Relaxed crystal structures

NaPtCu (Imma), relaxed in r2SCAN:
{"group": "Imma", "cell": {"a": 5.055, "b": 5.354, "c": 7.203}, "sites": [["Na", "4e", 0, 0.25, 0.6288], ["Pt", "4a", 0, 0, 0], ["Cu", "4c", 0.25, 0.25, 0.25]]}

Pt7In3 (C2/m), relaxed in r2SCAN:
{"group": "C2/m", "cell": {"a": 14.574, "b": 4.07, "c": 5.725, "beta": 103.7}, "sites": [["Pt", "2a", 0, 0, 0], ["Pt", "4i", 0.201, 0, 0.6107], ["Pt", "4i", 0.3953, 0, 0.1828], ["Pt", "4i", 0.4025, 0, 0.6876], ["In", "2c", 0, 0, 0.5], ["In", "4i", 0.1945, 0, 0.1214]]}

Sr2Pt5Cu5 (Pmmm), relaxed in r2SCAN:
{"group": "Pmmm", "cell": {"a": 4.079, "b": 5.48, "c": 9.139}, "sites": [["Sr", "1a", 0, 0, 0], ["Sr", "1g", 0, 0.5, 0.5], ["Pt", "1d", 0.5, 0, 0.5], ["Pt", "4v", 0.5, 0.2523, 0.2432], ["Cu", "1f", 0.5, 0.5, 0], ["Cu", "2q", 0, 0, 0.331], ["Cu", "2r", 0, 0.5, 0.158]]}

Sr2Pt5Cu5 (Cmmm), relaxed in r2SCAN:
{"group": "Cmmm", "cell": {"a": 5.263, "b": 9.304, "c": 8.43}, "sites": [["Sr", "4k", 0, 0, 0.2565], ["Pt", "8n", 0, 0.3291, 0.2431], ["Pt", "2c", 0.5, 0, 0.5], ["Cu", "2b", 0.5, 0, 0], ["Cu", "4e", 0.25, 0.25, 0], ["Cu", "4f", 0.25, 0.25, 0.5]]}

Tb4Pt3Zn (Pmm2), relaxed in r2SCAN:
{"group": "Pmm2", "cell": {"a": 3.8, "b": 4.455, "c": 10.599}, "sites": [["Tb", "1a", 0, 0, 0], ["Tb", "1b", 0, 0.5, 0.2857], ["Tb", "1c", 0.5, 0, 0.5024], ["Tb", "1d", 0.5, 0.5, 0.7714], ["Pt", "1a", 0, 0, 0.7284], ["Pt", "1b", 0, 0.5, 0.5518], ["Pt", "1c", 0.5, 0, 0.2145], ["Zn", "1d", 0.5, 0.5, 0.0653]]}

Tb4Pt3Zn (Pm), relaxed in r2SCAN:
{"group": "Pm", "cell": {"a": 7.142, "b": 4.494, "c": 5.584, "beta": 89.8}, "sites": [["Tb", "1a", 0.18, 0, 0.137], ["Tb", "1b", 0.32, 0.5, 0.634], ["Tb", "1b", 0.7979, 0.5, 0.8673], ["Tb", "1a", 0.671, 0, 0.346], ["Zn", "1a", 0.023, 0, 0.6329], ["Pt", "1b", 0.444, 0.5, 0.1494], ["Pt", "1b", 0.9608, 0.5, 0.3766], ["Pt", "1a", 0.5364, 0, 0.8302]]}
